Relaxed structures from a DFT study of an O vacancy in a stack of orthorhombic Hf0.5Zr0.5O2 between TiN(111) electrodes

They can include metastable forms and reference structures, such as a clean host or a free molecule. Learned potentials proposed many of the starting structures, and made any amorphous part.

A periodic cell (Hf36N60O143Ti80Zr36, net moment 3.5 μB), relaxed in HSE06:
355
Lattice="15.1531 0 0 0 10.5307 0 -2.4378 1.1262 24.9902" pbc="T T T"
Ti 11.726 0.085 -0.001
Ti 1.076 2.736 0.03
Ti 4.095 2.802 0.046
Ti 14.789 5.347 -0.002
Ti 5.633 5.412 0.044
Ti 1.094 8.018 0.031
Ti 10.216 8.049 0.02
Ti 4.114 8.076 0.041
Ti 2.637 0.125 0.064
Ti 5.641 0.11 0.055
Ti 8.739 0.154 0.054
Ti 10.126 2.731 0.05
Ti 2.62 5.368 0.056
N 10.238 1.007 1.125
N 13.228 1.014 1.098
N 7.154 1.061 1.086
N 11.698 3.631 1.101
N 14.736 3.613 1.119
N 5.617 3.687 1.112
N 8.676 3.665 1.103
N 1.092 6.239 1.149
N 7.154 6.321 1.099
N 10.192 6.278 1.058
N 13.2 6.263 1.089
N 5.623 8.938 1.139
N 8.667 8.909 1.104
N 11.73 8.873 1.106
N 14.754 8.877 1.141
N 1.092 0.965 1.15
N 4.151 1.024 1.151
N 2.585 3.629 1.182
N 4.129 6.295 1.155
N 2.603 8.894 1.18
Ti 13.241 4.502 2.241
Ti 10.197 4.571 2.244
Ti 2.612 1.866 2.321
Ti 8.694 1.884 2.296
Ti 11.677 1.895 2.309
Ti 14.727 1.897 2.297
Ti 5.635 1.973 2.281
Ti 7.155 4.5 2.257
Ti 2.61 7.118 2.333
Ti 11.674 7.147 2.326
Ti 14.709 7.139 2.292
Ti 5.651 7.233 2.285
Ti 8.694 7.151 2.277
Ti 7.13 9.777 2.291
Ti 10.188 9.833 2.302
Ti 13.254 9.755 2.261
Ti 1.119 4.504 2.42
Ti 4.151 4.539 2.352
Ti 1.067 9.739 2.366
Ti 4.152 9.793 2.353
N 7.16 2.775 3.524
N 10.188 2.774 3.53
N 13.214 2.756 3.532
N 5.626 5.418 3.535
N 8.686 5.423 3.514
N 11.709 5.396 3.521
N 7.161 8.039 3.542
N 10.196 8.032 3.513
N 13.22 8.014 3.548
N 5.631 10.681 3.537
N 8.683 10.676 3.534
N 11.709 10.668 3.537
N 1.087 2.743 3.578
N 4.117 2.773 3.577
N 2.615 5.399 3.592
N 14.733 5.366 3.552
N 1.093 8.01 3.582
N 4.116 8.023 3.586
N 2.601 10.652 3.573
N 14.74 10.652 3.565
Ti 7.138 0.972 4.688
Ti 11.693 3.643 4.742
Ti 8.693 3.685 4.733
Ti 7.105 6.235 4.708
Ti 8.709 8.896 4.749
Ti 13.196 0.926 4.782
Ti 1.112 1.017 4.813
Ti 4.108 1.002 4.791
Ti 10.186 1.041 4.831
Ti -0.451 3.603 4.794
Ti 5.653 3.624 4.807
Ti 2.59 3.663 4.814
Ti 13.238 6.212 4.78
Ti 1.101 6.285 4.83
Ti 4.052 6.265 4.84
Ti 10.187 6.32 4.81
Ti -0.433 8.89 4.81
Ti 5.671 8.873 4.836
Ti 11.688 8.897 4.764
Ti 2.62 8.963 4.848
N 5.686 1.887 5.925
N 8.683 1.912 5.932
N 11.704 1.902 5.941
N 7.181 4.538 5.859
N 10.195 9.775 5.949
N 7.156 9.858 5.92
N -0.445 1.844 5.978
N 2.612 1.833 6.009
N 1.086 4.505 6.009
N 4.142 4.512 6.027
N 10.2 4.509 5.951
N 13.173 4.542 5.974
N -0.445 7.119 5.984
N 2.608 7.095 6.039
N 5.609 7.152 5.967
N 8.675 7.17 5.951
N 11.697 7.167 5.952
N 1.073 9.73 6.016
N 4.137 9.773 5.981
N 13.191 9.797 5.991
Ti 7.2 2.845 6.984
Ti 13.211 2.799 7.001
Ti 5.754 5.412 7.006
Ti 8.626 5.388 7.019
Ti 7.168 8.085 6.984
Ti 13.22 8.057 7.006
Ti 5.56 10.725 7.02
Ti 8.647 10.664 7.047
Ti 4.168 2.726 7.103
Ti -0.431 5.346 7.095
Ti 11.64 5.435 7.084
Ti 1.078 7.887 7.131
Ti -0.405 10.637 7.099
Ti 11.653 10.695 7.079
Ti 1.072 2.736 7.165
Ti 10.258 2.794 7.199
Ti 4.121 8.054 7.228
Ti 10.261 8.09 7.231
Ti 2.606 10.546 7.179
Ti 2.614 5.231 7.33
O 5.834 3.613 8.184
O 7.136 6.316 8.215
O 5.833 9.021 8.155
O 1.123 1.016 8.397
O -0.659 3.441 8.433
O 8.687 3.647 8.426
O 9.909 6.29 8.436
O 4.227 0.922 8.48
O 9.831 1.044 8.469
O 1.018 6.294 8.481
O -0.615 8.657 8.45
O 8.682 8.849 8.483
Zr 2.684 2.164 9.482
Zr 10.415 4.591 9.621
Zr 10.452 9.872 9.641
Zr 8.089 1.897 9.716
Zr 8.137 7.167 9.735
Zr 13.06 2.101 9.781
Zr 5.054 4.484 9.8
Zr 0.498 4.645 9.754
Zr 2.803 7.047 9.784
Zr 4.988 9.652 9.849
Zr 13.117 7.436 9.852
Zr 0.301 9.846 9.923
O 6.635 0.606 10.607
O 11.629 0.878 10.621
O 6.701 3.193 10.748
O 6.652 8.461 10.731
O 11.791 3.451 10.767
O 6.606 5.831 10.76
O 11.675 6.034 10.757
O 1.516 8.442 10.796
O 11.821 8.748 10.801
O 1.74 0.625 10.893
O -0.951 0.719 10.886
O 1.56 3.229 10.899
O -0.928 5.947 10.921
O 9.25 3.212 11.045
O 9.142 0.592 11.088
O 4.097 3.079 11.052
O 9.145 5.865 11.058
O 9.242 8.476 11.116
O -0.881 3.272 11.204
O 4.099 5.779 11.232
O 1.502 5.897 11.169
O 4.011 8.336 11.196
O 4.26 10.847 11.457
Hf 5.513 1.837 12.014
Hf 10.607 1.945 12.044
Hf 7.8 4.513 11.996
Hf 12.938 4.654 12.036
Hf 5.523 7.11 12.045
Hf 7.791 9.788 11.994
Hf 0.49 1.794 12.122
Hf 10.67 7.267 12.08
Hf 2.685 4.527 12.176
Hf 0.168 7.437 12.161
Hf 2.645 9.742 12.18
Hf 13.17 9.713 12.177
O 6.869 0.684 13.232
O 11.915 0.746 13.252
O 6.516 3.313 13.271
O 11.564 3.372 13.269
O 6.877 5.945 13.282
O 11.879 5.967 13.33
O 6.49 8.583 13.264
O 11.485 8.686 13.342
O 1.887 0.713 13.441
O 1.435 3.261 13.406
O 1.482 8.48 13.467
O 1.93 5.813 13.624
O 8.898 4.021 13.73
O -0.613 1.365 13.802
O 9.519 1.401 13.758
O 3.894 3.961 13.784
O -1.228 4.059 13.815
O 4.523 6.649 13.828
O 9.521 6.676 13.762
O 8.857 9.314 13.759
O 4.543 1.421 13.885
O -0.527 6.613 13.937
O 3.812 9.254 13.888
O -1.351 9.371 14.165
Zr 7.866 2.271 14.584
Zr 12.907 2.298 14.584
Zr 5.493 4.894 14.605
Zr 10.53 4.907 14.601
Zr 12.911 7.55 14.563
Zr 7.875 7.555 14.59
Zr 0.454 10.152 14.643
Zr 5.452 10.162 14.589
Zr 10.569 10.19 14.567
Zr 2.848 2.255 14.684
Zr 0.444 4.88 14.722
Zr 2.827 7.435 14.719
O 11.9 0.902 15.85
O 6.869 0.903 15.853
O 6.529 3.541 15.863
O 11.547 3.525 15.858
O 11.892 6.146 15.876
O 6.866 6.166 15.867
O 6.509 8.81 15.859
O 11.511 8.79 15.891
O 1.796 0.909 15.955
O 1.481 3.531 15.987
O 1.434 8.791 15.985
O 1.784 6.182 16.069
O 8.91 2.867 16.331
O 4.437 5.485 16.325
O -1.201 2.851 16.364
O 3.877 2.874 16.399
O 9.503 5.487 16.351
O 3.86 8.118 16.417
O 8.885 8.117 16.353
O 4.456 10.737 16.365
O 9.505 10.755 16.355
O -0.585 5.463 16.486
O -1.256 8.059 16.489
O -0.579 10.758 16.457
Hf 5.512 1.928 17.123
Hf 10.547 1.926 17.132
Hf 5.512 7.202 17.124
Hf 10.563 7.216 17.123
Hf 7.864 9.833 17.141
Hf 12.916 9.807 17.131
Hf 0.434 1.921 17.226
Hf 2.811 4.581 17.23
Hf 7.87 4.56 17.154
Hf 12.893 4.564 17.154
Hf 2.802 9.821 17.193
Hf 0.407 7.202 17.272
O 6.54 3.251 18.423
O 11.54 3.299 18.428
O 6.833 5.895 18.445
O 11.877 5.935 18.442
O 6.522 8.522 18.437
O 11.531 8.565 18.448
O 11.873 11.192 18.428
O 1.762 11.121 18.494
O 6.83 11.16 18.45
O 1.476 3.223 18.562
O 1.761 5.843 18.562
O 1.473 8.494 18.573
O 4.445 1.371 18.808
O 4.432 6.623 18.785
O 9.485 1.402 18.874
O -1.233 4.004 18.91
O 3.868 3.972 18.913
O 8.874 4.014 18.93
O 9.485 6.65 18.862
O 3.852 9.242 18.911
O -1.235 9.281 18.924
O 8.866 9.288 18.908
O -0.603 1.382 18.989
O -0.601 6.641 19.045
Zr 12.889 2.273 19.712
Zr 5.473 4.884 19.688
Zr 10.512 4.925 19.697
Zr 7.871 7.499 19.714
Zr 12.879 7.553 19.723
Zr 5.447 10.161 19.687
Zr 10.505 10.185 19.698
Zr 2.877 2.197 19.768
Zr 7.862 2.245 19.753
Zr 0.392 4.839 19.802
Zr 2.885 7.451 19.773
Zr 0.401 10.12 19.772
O 1.712 0.967 21.035
O 6.457 3.57 21.021
O 11.437 3.566 21.046
O 4.234 5.761 21.142
O 1.728 6.235 21.079
O 6.787 6.173 21.101
O 11.898 6.196 21.064
O 6.439 8.812 21.071
O 11.45 8.842 21.051
O 6.752 11.449 21.104
O 11.912 11.464 21.066
O 1.426 3.602 21.225
O 1.405 8.869 21.22
O 4.207 11.015 21.154
O -1.251 2.977 21.411
O 3.879 3.079 21.43
O 9.428 5.634 21.378
O -1.262 8.241 21.433
O 8.931 8.203 21.357
O 3.868 8.328 21.436
O 9.432 10.921 21.367
O 8.872 2.938 21.469
O -0.696 5.521 21.5
O -0.695 10.794 21.475
Hf 7.915 9.822 22.126
Hf 0.284 1.933 22.193
Hf 5.332 1.982 22.236
Hf 7.914 4.632 22.172
Hf 2.857 4.74 22.248
Hf 0.273 7.199 22.2
Hf 5.359 7.229 22.233
Hf 2.829 9.965 22.229
Hf 10.521 2.03 22.287
Hf 12.803 4.642 22.289
Hf 10.505 7.283 22.295
Hf 12.812 9.908 22.279
O 12.176 3.024 23.615
O 11.091 5.657 23.601
O 12.147 8.287 23.615
O 11.041 10.931 23.611
O 6.317 3.02 23.707
O 1.647 5.734 23.692
O 4.587 5.68 23.652
O 1.643 11.016 23.666
O 4.716 11.069 23.684
O 7.716 10.966 23.8
O 0.231 3.042 23.88
O 0.241 8.302 23.891
Ti 10.713 3.869 24.893
Ti 9.272 6.486 24.948
Ti 6.192 6.572 24.948
Ti 12.343 1.211 24.981
Ti 4.71 4.012 24.966
Ti 10.837 9.142 24.984
Ti 4.666 9.267 24.981

A periodic cell (Hf36N60O143Ti80Zr36, net moment 1.9 μB), relaxed in HSE06:
355
Lattice="15.1531 0 0 0 10.5307 0 -2.4378 1.1262 24.9902" pbc="T T T"
Ti 5.68 0.133 0.043
Ti 11.747 0.097 0.009
Ti 8.776 0.19 0.045
Ti 1.096 2.762 0.025
Ti 10.16 2.751 0.049
Ti 2.639 5.396 0.05
Ti 5.681 5.431 0.041
Ti 1.113 8.043 0.026
Ti 4.142 8.102 0.023
Ti 10.255 8.066 0.017
Ti 2.65 0.15 0.06
Ti 4.101 2.831 0.052
N 1.11 0.993 1.148
N 10.268 1.025 1.131
N 13.255 1.036 1.101
N 4.183 1.057 1.137
N 7.178 1.086 1.077
N 14.758 3.635 1.12
N 5.642 3.699 1.094
N 8.702 3.689 1.102
N 11.722 3.657 1.103
N 1.114 6.265 1.141
N 4.165 6.319 1.139
N 7.183 6.344 1.092
N 10.232 6.296 1.058
N 13.232 6.283 1.09
N 8.7 8.938 1.096
N 11.758 8.904 1.108
N 14.776 8.901 1.147
N 5.653 8.958 1.122
N 2.61 3.656 1.17
N 2.624 8.919 1.168
Ti 13.268 4.529 2.246
Ti 2.625 1.894 2.321
Ti 8.722 1.904 2.282
Ti 11.709 1.926 2.288
Ti 14.754 1.909 2.316
Ti 5.673 2.007 2.288
Ti 7.164 4.531 2.251
Ti 4.179 4.559 2.327
Ti 10.226 4.589 2.254
Ti 2.631 7.145 2.324
Ti 8.715 7.157 2.259
Ti 11.719 7.186 2.285
Ti 14.75 7.155 2.309
Ti 5.69 7.269 2.287
Ti 4.184 9.827 2.323
Ti 7.15 9.814 2.266
Ti 10.223 9.844 2.309
Ti 13.277 9.783 2.266
Ti 1.15 4.514 2.381
Ti 1.096 9.771 2.366
N 5.663 0.182 3.527
N 8.711 0.178 3.517
N 7.187 2.796 3.517
N 10.221 2.79 3.532
N 13.244 2.781 3.539
N 5.663 5.444 3.524
N 8.715 5.439 3.496
N 11.733 5.413 3.517
N 10.224 8.046 3.514
N 13.243 8.041 3.548
N 7.198 8.062 3.522
N 11.739 10.686 3.544
N 1.117 2.778 3.576
N 4.146 2.797 3.569
N 2.634 5.427 3.572
N 14.759 5.405 3.556
N 1.122 8.045 3.572
N 4.148 8.053 3.562
N 2.628 10.683 3.562
N 14.763 10.687 3.568
Ti 7.192 0.989 4.706
Ti 8.693 3.707 4.716
Ti 7.183 6.257 4.713
Ti 8.688 8.947 4.72
Ti 4.127 1.014 4.795
Ti 13.193 0.98 4.789
Ti 1.134 1.06 4.834
Ti 10.217 1.071 4.815
Ti 5.673 3.648 4.804
Ti 11.734 3.625 4.774
Ti -0.404 3.661 4.789
Ti 2.64 3.706 4.778
Ti 13.185 6.249 4.78
Ti 1.136 6.334 4.834
Ti 4.109 6.277 4.802
Ti 10.242 6.351 4.772
Ti -0.407 8.93 4.8
Ti 5.692 8.924 4.807
Ti 11.713 8.894 4.787
Ti 2.664 8.975 4.797
N 7.2 4.548 5.846
N 5.716 1.917 5.937
N 8.698 1.922 5.925
N 10.215 4.525 5.941
N 5.673 7.171 5.943
N 8.694 7.15 5.933
N 10.209 9.78 5.945
N 7.183 9.873 5.903
N -0.42 1.901 5.984
N 2.653 1.87 6.012
N 11.754 1.924 5.954
N 4.174 4.532 5.998
N 1.129 4.551 5.977
N 13.201 4.564 5.98
N 2.644 7.139 6
N -0.424 7.163 5.97
N 11.743 7.196 5.954
N 1.106 9.809 5.973
N 4.164 9.797 5.954
N 13.191 9.827 5.989
Ti 7.253 2.884 7.007
Ti 8.646 5.339 7.042
Ti 5.789 5.402 6.985
Ti 7.227 8.131 6.981
Ti 5.636 10.724 7.002
Ti 8.671 10.664 7.048
Ti 10.264 2.723 7.135
Ti 1.123 2.809 7.149
Ti 4.2 2.772 7.129
Ti 13.265 2.839 7.074
Ti -0.416 5.397 7.084
Ti 11.655 5.482 7.059
Ti 10.246 7.985 7.111
Ti 1.101 8.065 7.147
Ti 4.183 8.087 7.114
Ti 13.267 8.097 7.051
Ti -0.438 10.677 7.118
Ti 11.659 10.752 7.086
Ti 2.656 5.279 7.231
Ti 2.662 10.52 7.215
O 5.824 8.991 8.136
O 5.853 3.659 8.188
O 7.199 6.339 8.166
O 1.228 1.093 8.344
O -0.531 3.523 8.402
O 8.729 3.629 8.419
O 9.993 6.242 8.405
O 1.149 6.389 8.364
O -0.599 8.748 8.402
O 4.223 0.919 8.467
O 9.888 1.001 8.47
O 8.735 8.802 8.458
Zr 2.669 2.27 9.524
Zr 10.468 4.503 9.551
Zr 0.71 4.738 9.572
Zr 2.574 7.578 9.573
Zr 10.479 9.791 9.562
Zr 0.648 9.982 9.573
Zr 8.064 1.869 9.748
Zr 4.788 9.666 9.748
Zr 13.066 1.733 9.811
Zr 4.924 4.447 9.807
Zr 13.118 7.113 9.834
Zr 8.075 7.151 9.789
O 6.664 0.627 10.638
O 6.643 3.199 10.733
O 11.72 3.223 10.706
O 6.645 5.872 10.714
O 6.631 8.455 10.729
O 11.805 8.512 10.704
O 11.676 0.59 10.834
O 11.699 5.847 10.805
O 1.713 0.742 10.993
O 1.398 3.306 10.954
O -0.833 5.658 11.032
O 9.159 5.802 11.034
O 1.709 6.016 11.035
O 1.237 8.584 11.036
O 9.157 0.529 11.063
O 4.018 2.946 11.1
O 9.189 3.141 11.098
O -0.86 10.831 11.072
O 3.938 8.19 11.223
O 9.214 8.402 11.156
O -1.105 2.856 11.367
O 4.343 10.745 11.535
O 4.36 5.466 11.583
Hf 5.51 1.815 12.007
Hf 12.895 4.439 12.022
Hf 7.749 4.499 11.971
Hf 5.49 7.1 12.034
Hf 7.748 9.765 11.958
Hf 10.555 1.867 12.059
Hf 10.601 7.118 12.065
Hf 2.683 9.732 12.133
Hf 12.908 9.69 12.074
Hf 0.459 1.834 12.193
Hf 2.691 4.497 12.157
Hf 0.385 7.11 12.207
O 11.874 0.63 13.332
O 6.859 0.664 13.252
O 6.471 3.302 13.269
O 11.535 3.272 13.285
O 6.862 5.933 13.284
O 11.874 5.88 13.323
O 6.465 8.57 13.273
O 11.488 8.56 13.303
O 1.436 3.192 13.456
O 1.737 5.824 13.489
O 1.423 8.461 13.49
O 1.756 11.099 13.48
O 8.867 3.995 13.733
O 9.492 1.367 13.783
O -1.24 3.973 13.833
O 9.501 6.625 13.768
O -1.222 9.239 13.834
O 8.84 9.276 13.756
O -0.633 1.289 13.894
O 4.505 1.406 13.892
O 3.786 3.964 13.898
O -0.623 6.546 13.94
O 4.497 6.671 13.92
O 3.782 9.239 13.909
Zr 12.891 2.225 14.627
Zr 7.824 2.259 14.578
Zr 5.445 4.883 14.579
Zr 10.499 4.856 14.605
Zr 7.832 7.524 14.574
Zr 12.886 7.496 14.592
Zr 5.438 10.142 14.574
Zr 10.487 10.13 14.606
Zr 2.829 2.195 14.715
Zr 2.812 7.468 14.723
Zr 0.41 10.089 14.748
Zr 0.388 4.816 14.751
O 6.849 0.874 15.861
O 11.866 0.876 15.902
O 6.488 3.515 15.854
O 11.525 3.505 15.874
O 6.854 6.137 15.869
O 11.871 6.14 15.884
O 6.481 8.777 15.857
O 11.524 8.773 15.871
O 1.762 0.881 16.001
O 1.433 3.502 16.02
O 1.76 6.148 16.012
O 1.428 8.775 16.035
O 8.879 2.845 16.331
O 8.877 8.107 16.331
O -1.227 2.826 16.39
O 3.829 2.829 16.432
O 4.438 5.444 16.365
O 9.486 5.456 16.362
O -1.23 8.09 16.389
O 3.824 8.097 16.438
O 4.435 10.715 16.362
O 9.478 10.726 16.373
O -0.624 5.452 16.485
O -0.631 10.727 16.467
Hf 5.491 1.906 17.124
Hf 7.829 4.538 17.146
Hf 5.489 7.173 17.118
Hf 10.518 7.184 17.134
Hf 7.82 9.806 17.145
Hf 10.506 1.913 17.153
Hf 12.862 4.537 17.176
Hf 2.799 4.554 17.226
Hf 2.804 9.816 17.23
Hf 12.86 9.796 17.174
Hf 0.413 1.908 17.259
Hf 0.405 7.177 17.266
O 6.512 3.237 18.419
O 11.517 3.271 18.443
O 6.809 5.879 18.448
O 11.84 5.903 18.45
O 6.5 8.505 18.432
O 11.517 8.53 18.438
O 1.728 5.824 18.53
O 1.727 11.095 18.518
O 6.803 11.145 18.459
O 11.833 11.163 18.462
O 1.448 3.197 18.585
O 1.452 8.462 18.591
O 4.413 1.349 18.803
O 4.413 6.617 18.789
O 9.45 1.388 18.887
O -1.252 3.982 18.913
O 3.837 3.961 18.921
O 8.848 3.999 18.925
O 9.454 6.636 18.864
O -1.251 9.247 18.91
O 3.835 9.233 18.934
O 8.845 9.268 18.899
O -0.643 1.352 18.994
O -0.641 6.62 19.006
Zr 12.865 2.257 19.734
Zr 5.442 4.878 19.689
Zr 10.474 4.907 19.712
Zr 7.838 7.488 19.722
Zr 12.86 7.528 19.735
Zr 5.428 10.158 19.709
Zr 10.461 10.167 19.724
Zr 2.863 2.182 19.788
Zr 7.832 2.242 19.762
Zr 0.373 4.826 19.799
Zr 2.876 7.439 19.789
Zr 0.373 10.095 19.79
O 1.683 0.96 21.041
O 6.437 3.567 21.011
O 11.416 3.563 21.057
O 4.195 5.771 21.133
O 1.693 6.226 21.062
O 6.758 6.165 21.107
O 11.868 6.192 21.069
O 6.427 8.806 21.067
O 11.436 8.836 21.055
O 6.729 11.445 21.115
O 11.887 11.464 21.083
O 1.408 3.599 21.23
O 1.392 8.861 21.228
O 4.18 11.033 21.158
O 8.915 8.209 21.348
O -1.268 2.977 21.415
O 3.866 3.087 21.425
O 9.399 5.633 21.385
O -1.269 8.24 21.421
O 3.856 8.335 21.437
O 9.413 10.918 21.38
O 8.851 2.938 21.474
O -0.726 5.524 21.477
O -0.72 10.789 21.475
Hf 7.892 9.815 22.142
Hf 0.262 1.929 22.203
Hf 7.884 4.626 22.188
Hf 2.834 4.736 22.244
Hf 0.253 7.191 22.207
Hf 5.337 7.228 22.243
Hf 2.807 9.965 22.227
Hf 5.318 2 22.252
Hf 10.5 2.032 22.299
Hf 12.786 4.647 22.294
Hf 10.478 7.283 22.301
Hf 12.793 9.911 22.29
O 12.175 3.036 23.616
O 4.609 5.696 23.638
O 11.092 5.667 23.61
O 12.168 8.299 23.617
O 11.045 10.941 23.618
O 6.363 3.048 23.684
O 1.657 5.745 23.685
O 1.655 11.037 23.665
O 4.76 11.073 23.682
O 7.756 10.989 23.802
O 0.247 3.064 23.872
O 0.262 8.324 23.879
Ti 10.746 3.894 24.921
Ti 9.301 6.493 24.942
Ti 6.238 6.589 24.939
Ti 12.365 1.239 24.978
Ti 4.74 4.034 24.956
Ti 12.372 6.511 24.979
Ti 10.855 9.161 24.986
Ti 4.705 9.296 24.963
